Relaxed point defects in Si3GeC4 (I-42m)

Each is one defect in a periodic cell, named by the atoms that it adds and removes. Nearby atoms may have rearranged, and its site needn't be the most stable one. Unless it was free, the lattice is the bulk crystal's, which may come from another functional.

One interstitial H atom (C40Ge10HSi30, charge +1), loosely relaxed in r2SCAN:
81
Lattice="4.4094 0 8.8117 -8.8187 4.4094 0 -4.4094 -8.8187 0" pbc="T T T"
Ge -6.616 -2.202 0
Ge -2.205 -2.205 0.001
Si -8.818 -0.004 0.001
Si -4.409 -0.003 0.001
C -5.483 -7.768 1.121
C -7.759 -5.471 1.132
C -3.357 -5.474 1.139
C -9.88 -3.36 1.138
C -5.469 -3.349 1.134
C -7.761 -1.062 1.137
C -3.35 -1.064 1.134
C -9.88 1.055 1.135
C -5.468 1.055 1.134
C -7.761 3.333 1.126
Si -4.504 -6.582 2.161
Si -10.99 -4.485 2.17
Si -6.624 -4.398 2.196
Si -2.208 -4.398 2.206
Si -8.812 -2.209 2.207
Si -4.414 -2.203 2.203
Si -6.614 -0.003 2.202
Si -2.217 -0.001 2.196
Si -8.816 2.193 2.201
Si -4.402 2.192 2.198
H -2.663 -6.908 2.625
C -3.229 -7.656 3.239
C -1.149 -5.559 3.283
C -5.567 -5.544 3.274
C -7.674 -3.263 3.273
C -3.261 -3.257 3.269
C -5.554 -1.145 3.271
C -1.134 -1.133 3.26
C -7.672 1.143 3.27
C -3.262 1.141 3.27
C -5.542 3.249 3.274
Ge -8.811 -4.413 4.405
Ge -4.408 -4.402 4.405
Si -6.611 -2.205 4.407
Si -2.205 -2.202 4.411
Ge -8.81 0.004 4.411
Ge -4.412 -0.002 4.405
Ge -0.031 -0.022 4.433
Si -6.608 2.194 4.404
Si -2.216 2.207 4.404
Si -2.163 -6.587 4.493
C -7.675 -5.558 5.542
C -5.551 -3.267 5.54
C -1.141 -3.262 5.539
C -7.67 -1.147 5.542
C -3.263 -1.144 5.539
C 1.156 -1.133 5.528
C -5.554 1.142 5.542
C -1.138 1.153 5.53
C -1.129 -7.685 5.558
C -3.268 -5.547 5.552
Si -4.41 -6.61 6.615
Si -6.612 -4.413 6.607
Si -2.201 -4.398 6.618
Si -8.806 -2.201 6.617
Si -4.41 -2.204 6.607
Si -0.003 -2.202 6.609
Si -6.613 -0.002 6.61
Si -2.207 -0.006 6.61
Si 2.21 -0.002 6.621
Si -4.411 2.202 6.607
C -5.469 -5.471 7.675
C -1.057 -5.466 7.674
C -7.755 -3.353 7.677
C -3.348 -3.345 7.677
C 1.064 -3.344 7.673
C -5.47 -1.061 7.678
C -1.059 -1.058 7.674
C -3.348 1.058 7.672
C 1.058 1.058 7.673
C -5.468 3.345 7.679
Ge -2.215 -6.609 8.796
Si -4.405 -4.411 8.806
Si -0.003 -4.4 8.806
Ge -6.614 -2.21 8.802
Ge -2.201 2.192 8.802
Si -4.407 4.405 8.805

One interstitial H atom (C80Ge20HSi60, charge -1), relaxed in r2SCAN:
161
Lattice="8.8187 4.4094 -8.8117 4.4094 -8.8187 -8.8117 -4.4094 8.8187 -8.8117" pbc="T T T"
C 7.674 3.266 -23.163
Si 6.609 2.21 -22.029
Ge 8.817 4.408 -22.032
Si 6.613 6.612 -22.032
C 7.673 1.142 -20.896
C 5.552 3.267 -20.888
C 7.672 5.554 -20.894
C 5.556 7.673 -20.896
Si 6.611 -0.001 -19.819
Si 11.022 -0.002 -19.822
Si 4.403 2.204 -19.827
Si 8.818 2.201 -19.828
Si 6.612 4.409 -19.825
Si 4.412 6.615 -19.828
C 7.763 -1.059 -18.755
C 5.467 1.065 -18.755
C 9.879 1.06 -18.756
C 7.758 3.349 -18.76
C 3.349 3.352 -18.756
C 5.469 5.469 -18.758
C 5.466 9.876 -18.756
Ge 11.02 -2.205 -17.624
Si 4.407 0.001 -17.625
Si 8.821 -0.001 -17.623
Ge 2.201 2.203 -17.627
Ge 6.612 2.206 -17.624
Si 4.406 4.412 -17.62
Si 8.819 4.406 -17.625
Ge 6.616 6.615 -17.627
Si 4.4 8.819 -17.613
C 7.758 -3.351 -16.489
C 12.165 -3.352 -16.488
C 1.054 -1.062 -16.485
C 5.469 -1.059 -16.49
C 9.88 -1.058 -16.486
C 3.348 1.058 -16.488
C 7.759 1.059 -16.488
C 1.06 3.342 -16.494
C 5.47 3.35 -16.487
C 3.35 5.469 -16.486
C 7.76 5.467 -16.49
C 5.478 7.757 -16.497
C 3.333 9.86 -16.471
Si 11.021 -4.414 -15.421
Si 4.409 -2.205 -15.422
Si 8.82 -2.206 -15.421
Si 2.202 -0.002 -15.421
Si 6.615 -0.002 -15.421
Si -0.001 2.204 -15.422
Si 4.412 2.202 -15.419
Si 8.823 2.202 -15.42
Si 2.206 4.391 -15.42
Si 6.618 4.405 -15.419
Si 4.429 6.611 -15.421
Si 2.152 8.758 -15.369
Si 6.612 8.819 -15.423
Si 4.397 11.012 -15.422
C 5.552 -3.264 -14.353
C 9.961 -3.268 -14.352
C 3.265 -1.145 -14.353
C 7.673 -1.148 -14.353
C 1.145 1.145 -14.353
C 5.557 1.142 -14.353
C 9.961 1.139 -14.351
C -1.15 3.257 -14.354
C 3.272 3.255 -14.353
C 7.678 3.261 -14.352
C 1.15 5.487 -14.354
C 5.564 5.545 -14.353
C 3.331 7.665 -14.354
C 5.559 9.967 -14.354
H 1.122 7.699 -14.347
C 1.134 10.006 -14.344
Si 2.159 6.658 -13.27
Ge 4.407 -4.41 -13.217
Ge 8.816 -4.413 -13.217
Si 2.203 -2.205 -13.22
Si 6.613 -2.206 -13.217
Ge 4.41 -0.001 -13.217
Ge 8.819 -0.001 -13.219
Si 2.207 2.204 -13.218
Si 6.614 2.206 -13.218
Ge 0.001 4.395 -13.219
Ge 4.399 4.42 -13.217
Si 6.613 6.611 -13.216
Ge 0.009 8.809 -13.228
Ge 4.422 8.816 -13.219
C 5.551 -5.554 -12.083
C 3.261 -3.265 -12.083
C 7.673 -3.265 -12.082
C 1.142 -1.146 -12.086
C 5.555 -1.146 -12.082
C 3.263 1.143 -12.082
C 7.674 1.146 -12.083
C 1.147 3.257 -12.078
C 5.552 3.268 -12.087
C -1.144 5.555 -12.085
C 3.247 5.571 -12.095
C 7.673 5.554 -12.079
C 5.559 7.672 -12.076
C -1.153 9.97 -12.074
C 1.139 7.679 -12.04
Si 4.408 -6.612 -11.011
Si 6.61 -4.411 -11.014
Si 4.407 -2.207 -11.014
Si 2.201 -0.004 -11.017
Si 6.616 0 -11.013
Si 0.003 2.203 -11.015
Si 4.411 2.208 -11.017
Si 8.817 2.205 -11.01
Si -2.203 4.411 -11.016
Si 2.207 4.417 -11.024
Si 6.611 4.406 -11.012
Si 0 6.616 -11.008
Si 4.399 6.612 -11.023
Si -2.205 8.823 -11.016
C 5.467 -3.357 -9.952
C 3.342 -1.061 -9.955
C 7.767 -1.06 -9.954
C 5.468 1.065 -9.955
C 3.348 3.351 -9.951
C 5.464 -7.762 -9.946
C 3.35 -5.466 -9.941
C 1.058 1.057 -9.947
C -1.057 3.348 -9.95
C 7.754 3.345 -9.942
C 1.058 5.464 -9.945
C 5.465 5.47 -9.95
C -1.066 7.759 -9.943
Si 4.406 -4.4 -8.799
Ge 2.215 -2.209 -8.802
Ge 6.617 -2.208 -8.828
Si 4.41 -0.003 -8.829
Ge 2.207 2.202 -8.813
Ge 6.615 2.191 -8.8
Si 0.002 4.407 -8.813
Si 4.409 4.407 -8.815
Si 8.815 4.407 -8.811
Ge -2.21 6.615 -8.811
Ge 2.205 6.613 -8.816
C 3.363 -3.333 -7.658
C 1.056 -1.06 -7.681
C 5.471 -1.064 -7.746
C 3.352 1.056 -7.679
C 1.059 3.348 -7.677
C 5.466 3.352 -7.681
C -1.059 5.469 -7.678
Si 2.215 -4.402 -6.61
Si 4.467 -2.154 -6.559
Si 2.197 -0.001 -6.608
Si -0.001 2.204 -6.607
Si 4.409 2.209 -6.607
Si 2.203 4.409 -6.608
C 3.22 -1.135 -5.533
C 1.14 1.15 -5.54
C -1.148 3.264 -5.541
C 3.257 3.265 -5.541
Si 2.197 -2.203 -4.406
Ge 0.002 0 -4.404
Si 2.204 2.202 -4.401
C 1.141 -1.146 -3.264

One interstitial H atom (C80Ge20HSi60, atomic moments summing to 0.6 μB), relaxed in r2SCAN:
161
Lattice="8.8187 4.4094 -8.8117 4.4094 -8.8187 -8.8117 -4.4094 8.8187 -8.8117" pbc="T T T"
C 7.675 3.266 -23.165
Si 6.616 2.211 -22.027
Si 6.613 6.612 -22.029
C 7.673 1.145 -20.893
C 5.555 3.266 -20.893
C 7.673 5.554 -20.894
C 5.555 7.674 -20.895
Si 6.618 0 -19.818
Si 4.41 2.206 -19.826
Si 8.82 2.206 -19.827
Si 6.615 4.409 -19.825
Si 4.411 6.614 -19.828
C 7.764 -1.061 -18.755
C 5.47 1.061 -18.758
C 9.878 1.06 -18.759
C 3.351 3.349 -18.758
C 7.76 3.349 -18.759
C 5.469 5.469 -18.759
C 5.469 9.878 -18.759
Ge 11.023 -2.205 -17.624
Si 4.41 0 -17.624
Si 8.822 0 -17.621
Ge 2.204 2.203 -17.626
Ge 6.615 2.205 -17.623
Si 4.411 4.408 -17.623
Ge 6.614 6.614 -17.625
Si 4.41 8.82 -17.623
C 7.758 -3.35 -16.489
C 12.168 -3.349 -16.488
C 1.059 -1.058 -16.487
C 5.469 -1.06 -16.488
C 9.879 -1.062 -16.486
C 3.352 1.061 -16.49
C 7.761 1.06 -16.488
C 1.06 3.348 -16.491
C 5.471 3.349 -16.488
C 3.352 5.469 -16.49
C 7.759 5.47 -16.489
C 5.47 7.759 -16.491
C 3.35 9.881 -16.49
Si 11.023 -4.41 -15.422
Si 4.409 -2.204 -15.42
Si 8.819 -2.207 -15.42
Si 2.206 0.002 -15.422
Si 6.616 -0.001 -15.422
Si 0.001 2.204 -15.421
Si 4.414 2.202 -15.42
Si 8.822 2.202 -15.419
Si 2.211 4.4 -15.425
Si 6.618 4.407 -15.421
Si 4.421 6.608 -15.423
Si 2.203 8.818 -15.419
Si 4.41 11.024 -15.421
C 5.553 -3.264 -14.352
C 9.963 -3.267 -14.352
C 3.265 -1.144 -14.353
C 7.673 -1.148 -14.353
C 1.147 1.146 -14.353
C 5.558 1.143 -14.352
C 9.965 1.141 -14.351
C -1.148 3.261 -14.354
C 3.269 3.261 -14.354
C 7.676 3.262 -14.353
C 1.147 5.525 -14.351
C 5.56 5.549 -14.352
H 1.145 7.67 -14.383
C 3.294 7.672 -14.353
C 1.147 9.986 -14.353
C 5.556 9.967 -14.352
Ge 4.406 -4.409 -13.218
Ge 8.816 -4.411 -13.218
Si 2.205 -2.202 -13.217
Si 6.613 -2.206 -13.217
Ge 0 0.002 -13.22
Ge 4.409 0.001 -13.218
Ge 8.817 -0.002 -13.218
Si 2.206 2.206 -13.218
Si 6.616 2.204 -13.217
Ge -0.006 4.401 -13.215
Ge 4.409 4.409 -13.217
Si 2.204 6.615 -13.217
Si 6.614 6.614 -13.216
Ge -0.002 8.821 -13.216
Ge 4.416 8.823 -13.214
C 5.553 -5.553 -12.084
C 3.263 -3.263 -12.082
C 7.673 -3.265 -12.082
C 1.144 -1.143 -12.084
C 5.555 -1.144 -12.082
C 3.264 1.146 -12.082
C 7.674 1.143 -12.081
C 1.146 3.264 -12.081
C 5.556 3.265 -12.085
C -1.145 5.554 -12.081
C 3.265 5.553 -12.08
C 7.674 5.554 -12.083
C 1.148 7.674 -12.061
C 5.557 7.675 -12.08
C -1.151 9.969 -12.077
Si 4.409 -6.614 -11.016
Si 2.206 -4.41 -11.012
Si 6.614 -4.412 -11.014
Si 4.409 -2.204 -11.015
Si 2.203 0.001 -11.016
Si 6.614 0 -11.013
Si 0.001 2.204 -11.015
Si 4.41 2.208 -11.018
Si 8.818 2.205 -11.014
Si -2.205 4.408 -11.014
Si 2.206 4.409 -11.013
Si 6.615 4.409 -11.014
Si 0 6.613 -11.009
Si 4.411 6.614 -11.016
Si -2.206 8.818 -11.012
C 5.468 1.063 -9.95
C 5.467 -7.76 -9.948
C 3.351 -5.471 -9.947
C 5.467 -3.353 -9.949
C 3.346 -1.06 -9.95
C 7.763 -1.06 -9.948
C 1.058 1.059 -9.947
C -1.059 3.349 -9.947
C 3.35 3.349 -9.946
C 7.759 3.349 -9.946
C 1.059 5.466 -9.945
C 5.469 5.469 -9.948
C -1.061 7.758 -9.945
Si 4.408 -4.41 -8.811
Ge 2.203 -2.205 -8.812
Ge 6.617 -2.21 -8.821
Si -0.001 -0.001 -8.812
Si 4.404 0.005 -8.821
Ge 2.202 2.206 -8.813
Ge 6.612 2.206 -8.812
Si -0.001 4.409 -8.81
Si 4.409 4.411 -8.813
Ge -2.208 6.615 -8.811
Ge 2.204 6.614 -8.813
C 3.349 -3.35 -7.679
C 1.058 -1.059 -7.678
C 5.468 -1.06 -7.707
C 3.349 1.061 -7.677
C 1.058 3.349 -7.675
C 5.468 3.352 -7.678
C -1.061 5.47 -7.677
Si 2.206 -4.41 -6.61
Si 4.41 -2.203 -6.605
Si 2.199 0.004 -6.61
Si -0.002 2.205 -6.607
Si 4.408 2.209 -6.609
Si -2.206 4.411 -6.61
Si 2.203 4.411 -6.609
C 3.241 -1.145 -5.542
C 1.143 1.147 -5.54
C -1.149 3.265 -5.541
C 3.261 3.265 -5.543
Si 2.2 -2.206 -4.402
Ge 0 -0.001 -4.406
Si 2.203 2.206 -4.406
C 1.144 -1.145 -3.268
Si -0.001 0 0.001
